Relaxed point defects in HgAgVO4 (Pnma)

Each is one defect in a periodic cell, named by the atoms that it adds and removes. Nearby atoms may have rearranged, and its site needn't be the most stable one. Unless it was free, the lattice is the bulk crystal's, which may come from another functional.

V in place of one O atom (Ag16Hg16O63V17, charge +5), loosely relaxed in r2SCAN:
112
Lattice="10.2169 -7.1677 0 -10.2169 -7.1677 0 0 -7.1677 -10.8935" pbc="T T T"
Hg -0.256 -17.745 -10.872
Ag 6.455 -16.104 -10.852
V 6.763 -12.417 -10.798
Ag -3.715 -16.075 -10.701
V -3.327 -12.598 -10.583
O -1.713 -19.459 -10.469
O -1.628 -12.612 -10.347
Ag -6.242 -11.781 -10.272
Hg -0.296 -7.063 -10.157
O 6.073 -11.016 -10.091
O 6.158 -13.854 -10.048
O -4.008 -11.114 -9.894
O -4.038 -13.994 -9.782
O -1.511 -16.098 -9.704
O -1.655 -8.87 -9.717
O 3.692 -16.274 -9.526
O -7.554 -13.362 -9.37
O 1.133 -11.085 -9.251
O 3.708 -9.442 -9.283
O 1.168 -13.967 -9.162
O 1.118 -18.233 -8.999
O 3.5 -12.529 -8.59
V -9.008 -12.63 -8.471
V 1.761 -12.521 -8.431
Hg 5.021 -14.361 -8.263
Ag 1.679 -16.041 -8.235
Ag 1.199 -9.074 -8.136
V -1.782 -16.157 -7.998
Ag -1.337 -12.514 -8.036
Ag 8.729 -12.523 -8.016
Hg 5.213 -10.853 -7.993
V -1.881 -8.873 -8.005
Hg -4.988 -14.332 -7.944
Hg -4.876 -10.763 -7.925
O -3.485 -16.22 -7.626
O -3.581 -8.809 -7.62
O -1.207 -10.292 -7.384
O -1.048 -17.581 -7.322
O -1.134 -14.728 -7.284
O -1.026 -7.473 -7.314
O -3.524 -12.503 -6.97
O 6.649 -12.403 -7.044
O 1.32 -12.506 -6.776
O 1.355 -5.548 -6.829
O 3.824 -7.561 -6.471
O 3.975 -14.813 -6.38
O -6.305 -10.524 -6.38
O 3.889 -10.43 -6.219
O 1.594 -16.186 -5.892
O 1.464 -9.085 -5.824
Ag 3.603 -12.643 -5.679
Ag -6.855 -12.626 -5.558
V -6.897 -9.054 -5.624
V 3.243 -8.984 -5.605
Hg 0.037 -14.301 -5.51
Hg 0.022 -10.718 -5.359
Hg -0.045 -17.814 -5.349
V -3.113 -12.44 -5.289
V 6.982 -12.406 -5.332
Ag -3.709 -8.85 -5.301
Ag 6.86 -8.834 -5.27
Hg -0.146 -7.21 -5.323
O -1.515 -5.26 -4.982
O -1.353 -12.372 -4.941
O -3.886 -6.659 -4.707
O -3.742 -13.849 -4.566
O -3.835 -11.033 -4.624
O 6.317 -10.994 -4.545
O -1.524 -8.878 -4.266
O -1.183 -15.971 -4.075
O 3.706 -8.847 -3.975
O -6.496 -9.052 -3.948
O 1.326 -13.995 -3.744
O 1.142 -6.839 -3.635
O 1.192 -3.996 -3.589
O 1.56 -11.21 -3.52
O 3.82 -12.841 -3.247
O 3.57 -5.464 -3.227
V 2.117 -12.692 -3.005
Hg -5.129 -10.825 -2.869
Ag -8.769 -9.008 -2.878
V 1.827 -5.438 -2.889
Hg 5.196 -10.674 -2.81
Ag 1.53 -8.976 -2.842
Hg 5.147 -7.134 -2.767
Hg -4.95 -7.222 -2.716
V -1.903 -8.934 -2.596
Ag -1.65 -5.334 -2.611
Ag -1.465 -12.653 -2.509
V 8.528 -8.815 -2.42
O 6.782 -8.731 -2.269
O -3.679 -8.897 -2.211
O -1.246 -10.395 -2
O -1.19 -7.565 -1.836
O -1.155 -3.182 -1.733
O -0.963 -14.672 -1.603
O -3.806 -12.461 -1.586
O -3.705 -5.484 -1.347
O 1.814 -12.887 -1.17
O 1.435 -5.453 -1.222
O 3.97 -10.394 -1.13
O 3.775 -7.592 -0.981
O 3.872 -3.421 -0.977
O 1.468 -9.163 -0.487
O -6.244 -7.491 -0.476
V 3.219 -9.034 -0.285
O -8.385 -8.639 -0.305
Hg 0.007 -7.157 -0.074
V -7.869 -6.902 -0.076
V -6.672 -9.258 -0.021
Ag 3.531 -5.535 -0.032
Hg -0.055 -3.582 -0.032

V in place of one O atom (Ag16Hg16O63V17, charge +2, atomic moments summing to 0.9 μB), loosely relaxed in r2SCAN:
112
Lattice="10.2169 -7.1677 0 -10.2169 -7.1677 0 0 -7.1677 -10.8935" pbc="T T T"
Hg -0.27 -17.756 -10.829
Ag -3.721 -16.188 -10.806
Ag 6.473 -16.161 -10.764
O -1.393 -12.807 -10.692
V 6.689 -12.531 -10.716
O -1.787 -19.597 -10.55
O -3.695 -11.275 -10.378
O -3.844 -14.049 -10.162
Ag -5.972 -11.767 -10.149
O 6.056 -11.096 -10.007
O 6.168 -13.985 -9.9
Hg -0.312 -7.138 -9.838
O -1.524 -16.128 -9.709
O -1.576 -8.973 -9.668
O 3.583 -16.125 -9.481
O -7.621 -13.226 -9.349
O 1.139 -11.073 -9.295
O 3.669 -9.295 -9.324
O 0.986 -18.083 -9.005
O 1.218 -13.917 -9.048
V -9.028 -12.499 -8.478
O 3.502 -12.453 -8.547
Ag -1.352 -12.568 -8.371
V 1.776 -12.46 -8.381
Hg 5.019 -14.429 -8.158
Ag 1.691 -15.979 -8.09
V -1.858 -16.084 -8.021
Hg -4.85 -13.903 -8.029
Ag 8.604 -12.488 -8.027
Hg 5.188 -10.689 -7.995
Ag 1.581 -9.249 -8.036
V -1.956 -9.061 -7.968
Hg -4.84 -11.195 -7.753
O -3.586 -15.913 -7.712
O -3.684 -9.23 -7.71
O -1.011 -14.755 -7.364
O -1.298 -17.543 -7.257
O -1.118 -10.392 -7.344
O -1.412 -7.586 -7.21
O 6.512 -12.414 -7.037
O -2.938 -12.634 -6.753
O 1.246 -5.481 -6.834
O 1.291 -12.389 -6.721
O 3.876 -7.541 -6.352
O 3.931 -14.71 -6.34
O 3.909 -10.342 -6.239
O -6.356 -10.328 -5.984
O 1.524 -16.048 -5.752
O 1.494 -8.943 -5.819
Ag -6.707 -12.561 -5.72
Ag 3.569 -12.529 -5.66
Hg -0.063 -14.267 -5.461
V 3.264 -8.904 -5.539
Hg -0.089 -17.781 -5.384
V 6.952 -12.478 -5.356
Hg -0.007 -10.777 -5.389
V -6.959 -8.863 -5.417
Hg -0.192 -7.268 -5.392
Ag -3.709 -8.963 -5.338
Ag 6.685 -8.946 -5.331
V -2.976 -12.573 -5.069
O -1.516 -5.294 -5.119
O -3.838 -6.779 -4.743
O -3.817 -11.139 -4.596
O -3.768 -13.99 -4.489
O -1.291 -12.519 -4.514
O 6.294 -11.098 -4.535
O -1.441 -9.113 -4.359
O -1.301 -16.042 -4.136
O 3.728 -8.853 -3.879
O 1.312 -13.89 -3.716
O -6.513 -8.705 -3.726
O 1.124 -6.707 -3.735
O 1.413 -11.078 -3.578
O 1.213 -3.863 -3.634
O 3.722 -12.607 -3.288
O 3.565 -5.367 -3.315
V 2.035 -12.535 -3.014
V 1.842 -5.332 -2.972
Hg -5.14 -10.819 -2.858
Ag 1.509 -8.854 -2.881
Ag -8.854 -8.901 -2.764
Hg 5.108 -7.17 -2.766
Ag -1.427 -5.458 -2.758
Hg 5.207 -10.714 -2.711
V -1.858 -9.098 -2.675
Hg -5.001 -7.232 -2.749
V 8.485 -8.95 -2.457
O -3.6 -9.091 -2.319
Ag -1.282 -12.762 -2.204
O 6.753 -8.885 -2.214
O -1.206 -7.681 -2.027
O -1.12 -10.48 -1.928
O -3.67 -5.656 -1.797
O -1.151 -3.322 -1.818
O 9.257 -7.703 -1.608
O 6.24 -5.408 -1.471
O 1.494 -5.401 -1.296
O 1.691 -12.735 -1.199
O -6.401 -10.438 -1.016
O 3.915 -10.343 -1.013
O 3.847 -7.509 -0.938
O 1.449 -8.959 -0.518
O -6.307 -7.416 -0.542
O 1.703 -1.395 -0.266
V 3.212 -8.932 -0.247
Hg 0.12 -7.2 -0.156
V -6.799 -9.103 -0.067
V -7.975 -6.747 -0.081
V -3.143 -5.582 -0.126
Hg -0.037 -3.585 -0.088
Ag 3.535 -5.409 -0.004

V in place of one O atom (Ag16Hg16O63V17, charge +4, atomic moments summing to 0.9 μB), loosely relaxed in r2SCAN:
112
Lattice="10.2169 -7.1677 0 -10.2169 -7.1677 0 0 -7.1677 -10.8935" pbc="T T T"
Hg -0.228 -17.764 -10.867
Ag -3.636 -16.068 -10.755
Ag 6.486 -16.112 -10.848
V 6.782 -12.436 -10.807
V -3.325 -12.597 -10.589
O -1.695 -19.465 -10.492
O -1.624 -12.606 -10.356
Ag -6.255 -11.819 -10.314
O 6.084 -11.035 -10.128
Hg -0.296 -7.054 -10.062
O 6.188 -13.873 -10.034
O -4.013 -11.116 -9.905
O -4.014 -13.988 -9.778
O -1.458 -16.093 -9.688
O -1.63 -8.889 -9.694
O 3.692 -16.265 -9.516
O -7.484 -13.408 -9.3
O 3.752 -9.42 -9.3
O 1.123 -11.085 -9.232
O 1.162 -13.96 -9.148
O 1.168 -18.234 -9.021
O 3.496 -12.52 -8.593
V -8.908 -12.627 -8.469
V 1.759 -12.514 -8.42
Hg 5.034 -14.355 -8.269
Ag 1.661 -16.042 -8.242
Ag 1.23 -9.038 -8.163
V -1.769 -16.144 -7.989
Hg -5.018 -14.356 -7.987
Ag -1.355 -12.514 -8.043
Ag 8.728 -12.493 -8.01
Hg 5.207 -10.835 -8.036
V -1.891 -8.901 -7.983
Hg -4.909 -10.78 -7.95
O -3.475 -16.223 -7.636
O -3.595 -8.851 -7.62
O -1.211 -10.316 -7.354
O -1.029 -17.551 -7.297
O -1.148 -14.704 -7.269
O -1.088 -7.493 -7.278
O -3.544 -12.492 -6.962
O 6.617 -12.386 -7.033
O 1.327 -12.495 -6.763
O 1.321 -5.558 -6.815
O 3.842 -7.558 -6.467
O 3.977 -14.809 -6.407
O -6.318 -10.527 -6.388
O 3.903 -10.42 -6.22
O 1.594 -16.18 -5.904
O 1.479 -9.074 -5.85
Ag 3.621 -12.635 -5.688
Ag -6.853 -12.625 -5.557
V -6.899 -9.045 -5.64
V 3.249 -8.98 -5.608
Hg 0.025 -14.299 -5.502
Hg 0.025 -10.72 -5.363
Hg -0.039 -17.813 -5.33
V -3.138 -12.442 -5.283
V 6.963 -12.405 -5.326
Ag -3.712 -8.849 -5.292
Ag 6.85 -8.838 -5.279
Hg -0.147 -7.203 -5.335
O -1.533 -5.251 -4.985
O -1.384 -12.373 -4.935
O -3.898 -6.659 -4.69
O -3.764 -13.859 -4.575
O -3.868 -11.037 -4.606
O 6.308 -10.99 -4.534
O -1.497 -8.898 -4.272
O -1.194 -15.968 -4.073
O -6.502 -9.029 -3.969
O 3.697 -8.841 -3.972
O 1.321 -14.007 -3.763
O 1.12 -6.832 -3.64
O 1.198 -3.983 -3.582
O 1.525 -11.213 -3.534
O 3.806 -12.822 -3.273
O 3.554 -5.485 -3.232
V 2.102 -12.695 -3.021
V 1.819 -5.438 -2.891
Hg -5.129 -10.818 -2.848
Hg 5.187 -10.672 -2.804
Ag -8.734 -9 -2.822
Ag 1.524 -8.975 -2.842
Hg 5.142 -7.139 -2.759
Hg -4.977 -7.213 -2.679
V -1.881 -8.937 -2.6
Ag -1.643 -5.337 -2.613
Ag -1.451 -12.66 -2.513
V 8.527 -8.815 -2.414
O 6.777 -8.732 -2.262
O -3.649 -8.887 -2.244
O -1.228 -10.394 -1.988
O -1.174 -7.561 -1.845
O -1.16 -3.186 -1.736
O -0.968 -14.681 -1.59
O -3.798 -12.498 -1.594
O -3.709 -5.484 -1.354
O 1.807 -12.881 -1.216
O 1.431 -5.457 -1.224
O 3.974 -10.375 -1.124
O 3.776 -7.572 -0.957
O 3.848 -3.389 -1.036
O 1.473 -9.147 -0.483
O -6.237 -7.571 -0.521
V 3.223 -9.021 -0.272
O 1.766 -1.543 -0.237
Hg 0.011 -7.153 -0.07
V -7.93 -6.893 -0.061
V -6.738 -9.24 -0.042
Ag 3.542 -5.49 -0.037
Hg -0.056 -3.569 -0.026

V in place of one Ag atom (Ag15Hg16O64V17, charge +4), loosely relaxed in r2SCAN:
112
Lattice="10.2169 -7.1677 0 -10.2169 -7.1677 0 0 -7.1677 -10.8935" pbc="T T T"
V 6.864 -12.548 -10.667
V -3.481 -12.551 -10.543
O -1.633 -19.717 -10.399
O -4.231 -13.993 -10.025
O -4.233 -11.11 -10.025
O 6.215 -13.99 -9.93
O 6.216 -11.107 -9.93
O -1.548 -15.929 -9.691
O -1.552 -9.173 -9.698
O -1.896 -12.553 -9.501
O 3.647 -16.111 -9.422
O 3.645 -8.968 -9.422
O 1.046 -13.953 -9.169
O 1.048 -11.123 -9.17
O 1.01 -18.282 -9.05
O 1.004 -6.796 -9.049
O -6.819 -12.543 -8.602
O 3.426 -12.538 -8.633
V 1.719 -12.538 -8.414
Ag 1.475 -16.104 -8.305
Hg -5.393 -14.443 -8.253
V -8.549 -12.541 -8.336
Hg -5.396 -10.643 -8.255
Ag 1.475 -8.972 -8.304
Hg 5.118 -14.318 -8.158
Hg 5.122 -10.77 -8.159
Ag 8.693 -12.549 -8.079
V -1.806 -15.862 -8.031
V -1.81 -9.243 -8.038
V -1.778 -12.551 -7.798
O -3.476 -15.913 -7.666
O -3.479 -9.184 -7.669
O -1.189 -14.169 -7.386
O -1.191 -10.932 -7.39
O -1.031 -17.168 -7.273
O -1.026 -7.945 -7.278
O -3.382 -12.552 -7.125
O 6.67 -12.55 -6.93
O 1.269 -12.539 -6.732
O 1.25 -5.373 -6.658
O 4.056 -14.689 -6.366
O 4.062 -10.392 -6.368
O -6.273 -10.395 -6.316
O 3.945 -7.516 -6.315
O 1.596 -16.041 -5.933
O 1.601 -9.043 -5.932
Ag -6.793 -12.54 -5.552
V 3.342 -8.988 -5.636
V -6.881 -8.926 -5.635
Hg 0.012 -17.89 -5.466
Ag 3.44 -12.539 -5.527
Hg 0.013 -7.2 -5.473
Hg 0.139 -14.345 -5.381
Hg 0.142 -10.743 -5.384
Ag 6.694 -9.013 -5.353
Ag -3.52 -8.916 -5.356
V -3.227 -12.546 -5.239
V 7.012 -12.55 -5.248
O -1.51 -12.546 -5.038
O -1.468 -5.383 -4.972
O -3.891 -13.946 -4.58
O -3.895 -11.148 -4.583
O 6.359 -11.13 -4.504
O -3.857 -6.802 -4.501
O -1.295 -16.03 -4.26
O -1.291 -9.067 -4.258
O 3.74 -8.972 -3.976
O -6.482 -8.944 -3.975
O 1.213 -6.787 -3.671
O 1.214 -3.962 -3.669
O 1.187 -13.954 -3.473
O 1.189 -11.129 -3.472
O 3.591 -12.541 -3.176
O 3.603 -5.374 -3.193
V 1.856 -5.376 -2.928
V 1.873 -12.542 -2.777
Hg 5.113 -10.738 -2.786
Ag -8.657 -8.996 -2.845
Ag 1.562 -8.92 -2.847
Hg -5.105 -7.184 -2.785
Hg -5.113 -10.752 -2.728
Hg 5.105 -7.167 -2.727
Ag -1.582 -12.546 -2.624
V -1.756 -9.009 -2.587
V 8.458 -8.918 -2.589
Ag -1.438 -5.381 -2.624
O -3.493 -9.014 -2.379
O 6.722 -8.914 -2.378
O -1.175 -14.672 -1.805
O -1.174 -10.422 -1.8
O -1.115 -7.574 -1.833
O -1.117 -3.185 -1.835
O -3.737 -12.547 -1.451
O -3.337 -5.382 -1.31
O 1.398 -5.375 -1.256
O 1.489 -12.542 -1.089
O 4.008 -10.356 -0.975
O -6.213 -7.552 -0.976
O -6.289 -10.392 -0.914
O 3.925 -7.514 -0.915
O 1.584 -9.02 -0.501
O 1.582 -1.725 -0.501
V 3.306 -8.965 -0.223
V -6.912 -8.944 -0.222
Hg 0.025 -14.293 -0.05
Hg 0.099 -7.173 -0.14
Ag -6.566 -5.37 -0.1
Ag 3.612 -5.369 -0.093
Hg 0.097 -3.577 -0.141
Hg 0.026 -10.793 -0.047
Ag -3.602 -8.999 -0.026
Ag 6.607 -8.933 -0.025

V in place of one Ag atom (Ag15Hg16O64V17, charge +3, atomic moments summing to 0.9 μB), loosely relaxed in r2SCAN:
112
Lattice="10.2169 -7.1677 0 -10.2169 -7.1677 0 0 -7.1677 -10.8935" pbc="T T T"
V 6.871 -12.551 -10.689
V -3.396 -12.553 -10.493
O -1.626 -19.718 -10.411
O -4.179 -13.997 -9.985
O 6.22 -13.99 -9.955
O -4.181 -11.111 -9.984
O 6.219 -11.114 -9.956
O -1.532 -15.958 -9.687
O -1.533 -9.14 -9.687
O -1.778 -12.552 -9.6
O 3.659 -16.118 -9.419
O 3.659 -8.961 -9.418
O 1.017 -18.282 -9.068
O 1.071 -13.957 -9.135
O 1.074 -11.123 -9.135
O 1.012 -6.797 -9.066
O 3.467 -12.542 -8.654
O -6.818 -12.541 -8.609
V 1.758 -12.541 -8.404
Ag 1.488 -16.125 -8.293
V -8.544 -12.541 -8.348
Ag 1.487 -8.953 -8.291
Hg -5.342 -14.413 -8.223
Hg 5.125 -14.323 -8.172
Hg 5.125 -10.768 -8.174
Hg -5.341 -10.674 -8.226
Ag 8.671 -12.54 -8.095
V -1.829 -15.895 -8.03
V -1.825 -9.202 -8.028
V -1.788 -12.55 -7.803
O -3.502 -15.991 -7.676
O -3.498 -9.106 -7.675
O -1.239 -14.24 -7.386
O -1.239 -10.861 -7.387
O -1.037 -17.201 -7.27
O -1.028 -7.901 -7.27
O -3.465 -12.551 -7.092
O 6.666 -12.549 -6.922
O 1.334 -12.54 -6.718
O 1.255 -5.37 -6.671
O 4.058 -14.692 -6.368
O 4.062 -10.39 -6.37
O -6.288 -10.395 -6.322
O 3.926 -7.518 -6.32
O 1.602 -16.034 -5.926
O 1.603 -9.049 -5.924
V 3.341 -8.994 -5.631
V -6.877 -8.923 -5.631
Hg 0.003 -17.888 -5.462
Ag -6.792 -12.54 -5.546
Ag 3.472 -12.541 -5.515
Hg 0.005 -7.198 -5.464
Hg 0.102 -14.343 -5.436
Hg 0.102 -10.745 -5.438
V -3.261 -12.549 -5.278
Ag 6.696 -9.008 -5.35
Ag -3.519 -8.924 -5.349
V 6.998 -12.549 -5.238
O -1.533 -12.549 -5.104
O -1.488 -5.381 -4.954
O -3.913 -13.952 -4.578
O -3.915 -11.149 -4.579
O 6.34 -11.13 -4.497
O -3.874 -6.803 -4.496
O -1.307 -16.052 -4.25
O -1.305 -9.046 -4.25
O 3.734 -8.981 -3.967
O -6.486 -8.934 -3.966
O 1.191 -6.786 -3.667
O 1.192 -3.956 -3.664
O 1.178 -13.949 -3.535
O 1.179 -11.126 -3.534
O 3.58 -12.539 -3.172
O 3.572 -5.372 -3.185
V 1.832 -5.372 -2.921
V 1.852 -12.537 -2.821
Hg 5.119 -10.742 -2.764
Ag -8.679 -8.974 -2.843
Ag 1.54 -8.934 -2.844
Hg -5.099 -7.179 -2.765
Ag -1.596 -12.549 -2.675
Hg -5.11 -10.752 -2.739
Hg 5.107 -7.169 -2.739
V -1.757 -9.005 -2.578
V 8.458 -8.924 -2.578
Ag -1.418 -5.382 -2.61
O -3.49 -9 -2.357
O 6.725 -8.931 -2.356
O -1.17 -14.662 -1.819
O -1.169 -10.435 -1.817
O -1.095 -7.589 -1.819
O -1.097 -3.173 -1.818
O -3.726 -12.55 -1.474
O -3.315 -5.383 -1.274
O 1.378 -5.373 -1.249
O 1.459 -12.54 -1.137
O 4.006 -10.367 -0.958
O -6.213 -7.541 -0.958
O -6.272 -10.385 -0.922
O 3.944 -7.522 -0.923
O 1.589 -9 -0.495
O 1.588 -1.743 -0.493
V 3.313 -8.964 -0.218
V -6.905 -8.944 -0.217
Hg 0.022 -14.298 -0.061
Hg 0.023 -10.79 -0.06
Hg 0.061 -7.162 -0.087
Ag -6.579 -5.37 -0.091
Ag 3.601 -5.37 -0.113
Hg 0.061 -3.589 -0.086
Ag -3.595 -8.979 -0.012
Ag 6.619 -8.958 -0.01

V in place of one Hg atom (Ag16Hg15O64V17, charge +3), relaxed in r2SCAN:
112
Lattice="10.2169 -7.1677 0 -10.2169 -7.1677 0 0 -7.1677 -10.8935" pbc="T T T"
Hg -0.052 -17.845 -10.863
Ag -3.568 -16.13 -10.777
V 7.105 -12.659 -10.766
Ag 6.513 -16.154 -10.709
V -3.336 -12.633 -10.641
O -1.314 -20.146 -10.532
O -1.605 -12.663 -10.41
O -3.577 -18.367 -9.994
O 6.278 -13.949 -10.013
O -4.025 -14.018 -9.863
O -3.96 -11.159 -9.932
O -1.043 -8.414 -9.872
O -1.407 -16.037 -9.625
O 3.763 -16.016 -9.487
O -9.284 -13.882 -9.353
O 3.563 -8.893 -9.382
O 1.111 -18.197 -9.157
O 1.221 -11.072 -9.211
O 1.255 -13.895 -9.064
O -6.812 -12.588 -8.785
O 3.628 -12.429 -8.643
V -8.502 -12.521 -8.497
V 1.876 -12.46 -8.376
Ag 1.647 -16.064 -8.277
Hg -5.08 -10.756 -8.177
Hg 5.214 -10.784 -8.204
Ag 1.548 -8.907 -8.183
V -1.665 -8.723 -8.2
Hg -5.172 -14.364 -8.08
Hg 5.104 -14.285 -8.149
Ag -1.492 -12.438 -8.057
Ag 8.661 -12.447 -8.088
V -1.813 -16.086 -7.965
O -3.382 -8.807 -7.973
O -3.549 -16.207 -7.689
O -1.034 -10.18 -7.637
O -1.098 -17.495 -7.253
O -1.226 -14.633 -7.213
O -1.083 -7.423 -7.221
O -3.687 -12.502 -6.945
O 6.514 -12.519 -6.93
O -8.833 -12.578 -6.836
O 1.432 -12.421 -6.713
O -6.195 -10.35 -6.437
O 3.84 -7.563 -6.351
O 3.937 -14.644 -6.326
O 3.969 -10.403 -6.321
O 1.616 -16.154 -5.936
O 1.485 -9.153 -5.849
V -6.884 -8.947 -5.653
Ag -6.725 -12.515 -5.589
V 3.259 -9.031 -5.604
Hg 0.021 -14.321 -5.519
Hg -0.003 -10.754 -5.452
Hg 10.212 -10.751 -5.451
Ag -3.455 -9.001 -5.539
Ag 3.467 -12.509 -5.366
Hg -0.022 -7.185 -5.385
V -3.265 -12.479 -5.29
Ag 6.721 -8.992 -5.31
V 6.879 -12.56 -5.244
O -1.49 -12.358 -5.049
O -1.622 -5.35 -4.964
O -3.972 -11.106 -4.572
O -3.939 -6.865 -4.568
O -3.845 -13.946 -4.542
O 6.191 -11.158 -4.46
O -1.435 -9.089 -4.18
O 8.832 -8.932 -4.067
O -6.522 -8.99 -3.967
O 3.678 -9.007 -3.948
O 1.09 -14.082 -3.684
O 1.212 -6.872 -3.685
O 1.092 -4.008 -3.653
O 1.03 -11.331 -3.26
O 3.537 -5.302 -3.211
O 3.38 -12.694 -2.926
V 1.802 -5.417 -2.938
Ag -8.664 -9.062 -2.803
Ag 1.487 -9.067 -2.839
Hg -5.106 -7.226 -2.751
Hg 5.166 -7.141 -2.813
V 1.668 -12.785 -2.704
Ag -1.56 -12.581 -2.721
Hg -5.221 -10.723 -2.696
Hg 5.08 -10.743 -2.719
Ag -1.647 -5.442 -2.62
V -1.878 -9.045 -2.517
V 8.5 -8.991 -2.405
O -3.627 -9.08 -2.249
O 6.811 -8.918 -2.115
O -1.257 -7.608 -1.833
O -1.217 -10.43 -1.679
O -1.116 -3.314 -1.742
O -3.563 -12.608 -1.519
O 9.286 -7.636 -1.546
O -3.768 -5.488 -1.406
O 1.396 -5.46 -1.278
O 1.038 -13.105 -1.026
O 3.96 -10.343 -0.964
O 4.024 -7.484 -1.03
O -6.281 -7.555 -0.891
O 3.587 -3.141 -0.901
O 1.605 -8.837 -0.487
O 1.317 -1.372 -0.37
V 3.336 -8.87 -0.254
Ag -6.464 -5.349 -0.183
V -7.104 -8.847 -0.134
Ag 3.555 -5.374 -0.119
V 0.004 -14.327 -0.01
Hg 0.001 -7.165 -0.003
Hg 0.046 -3.647 -0.025

V in place of one Hg atom (Ag16Hg15O64V17, charge +2, atomic moments summing to 0.9 μB), loosely relaxed in r2SCAN:
112
Lattice="10.2169 -7.1677 0 -10.2169 -7.1677 0 0 -7.1677 -10.8935" pbc="T T T"
Hg -0.061 -17.873 -10.856
Ag -3.574 -16.118 -10.787
V 7.065 -12.643 -10.769
Ag 6.469 -16.144 -10.74
V -3.327 -12.618 -10.652
O -1.382 -20.1 -10.513
O -1.595 -12.656 -10.422
O -3.634 -18.349 -9.99
O 6.253 -13.951 -10.025
O -4.012 -13.997 -9.865
O -3.941 -11.144 -9.943
O -1.034 -8.402 -9.851
O -1.415 -16.038 -9.637
O 3.762 -16.026 -9.477
O 3.619 -8.915 -9.377
O -9.219 -13.863 -9.283
O 1.141 -18.192 -9.167
O 1.215 -11.073 -9.204
O 1.228 -13.899 -9.052
O -6.767 -12.563 -8.735
O 3.608 -12.456 -8.638
V -8.479 -12.508 -8.469
V 1.861 -12.465 -8.372
Ag 1.642 -16.065 -8.271
Hg -5.077 -10.757 -8.176
Hg 5.213 -10.783 -8.21
Ag 1.514 -8.865 -8.23
V -1.682 -8.72 -8.194
Hg -5.196 -14.367 -8.095
Hg 5.098 -14.283 -8.141
Ag -1.475 -12.436 -8.063
Ag 8.682 -12.438 -8.126
V -1.815 -16.076 -7.972
O -3.405 -8.806 -7.987
O -3.548 -16.17 -7.685
O -1.064 -10.181 -7.633
O -1.108 -17.486 -7.266
O -1.209 -14.628 -7.22
O -1.114 -7.427 -7.204
O -3.671 -12.462 -6.94
O 6.523 -12.525 -6.947
O -8.85 -12.545 -6.799
O 1.422 -12.422 -6.707
O -6.189 -10.338 -6.416
O 3.93 -14.642 -6.313
O 3.975 -10.414 -6.346
O 3.834 -7.574 -6.337
O 1.61 -16.164 -5.929
O 1.486 -9.164 -5.874
Ag -6.751 -12.508 -5.579
V 3.257 -9.05 -5.615
V -6.889 -8.944 -5.637
Hg -0.006 -14.339 -5.495
Hg -0.001 -10.753 -5.451
Hg 10.215 -10.754 -5.451
Ag -3.436 -9.002 -5.548
Ag 3.441 -12.505 -5.353
Hg 0.003 -7.168 -5.404
V 6.885 -12.563 -5.26
V -3.26 -12.458 -5.282
Ag 6.748 -8.996 -5.318
O -1.489 -12.343 -5.027
O -1.613 -5.343 -4.97
O -3.836 -13.932 -4.558
O -3.933 -6.865 -4.582
O 6.187 -11.169 -4.482
O -3.978 -11.093 -4.549
O -1.425 -9.085 -4.189
O 8.851 -8.963 -4.101
O -6.527 -8.984 -3.951
O 3.664 -9.045 -3.956
O 1.118 -14.082 -3.698
O 1.202 -6.881 -3.676
O 1.103 -4.023 -3.634
O 1.056 -11.331 -3.266
O 3.541 -5.339 -3.213
O 3.402 -12.697 -2.91
V 1.809 -5.432 -2.926
Ag -8.684 -9.073 -2.771
Ag 1.471 -9.075 -2.834
Hg -5.102 -7.226 -2.759
Hg 5.193 -7.138 -2.8
V 1.681 -12.789 -2.707
Ag -1.523 -12.625 -2.672
Hg -5.216 -10.724 -2.689
Hg 5.076 -10.745 -2.722
Ag -1.644 -5.438 -2.626
V -1.863 -9.039 -2.524
V 8.478 -8.998 -2.431
O -3.608 -9.05 -2.257
O 6.764 -8.942 -2.167
O -1.231 -7.603 -1.846
O -1.214 -10.43 -1.688
O -1.145 -3.313 -1.73
O 9.215 -7.642 -1.617
O -3.621 -12.589 -1.523
O -3.766 -5.478 -1.417
O 1.41 -5.466 -1.261
O 1.03 -13.111 -1.049
O 3.943 -10.358 -0.952
O 4.01 -7.506 -1.029
O -6.255 -7.555 -0.876
O 3.638 -3.157 -0.907
O 1.595 -8.849 -0.476
O 1.381 -1.41 -0.387
V 3.327 -8.885 -0.244
Ag -6.443 -5.361 -0.158
V -7.066 -8.864 -0.131
Ag 3.569 -5.387 -0.11
V 0 -14.333 -0.006
Hg 0.001 -7.168 -0.004
Hg 0.057 -3.626 -0.035
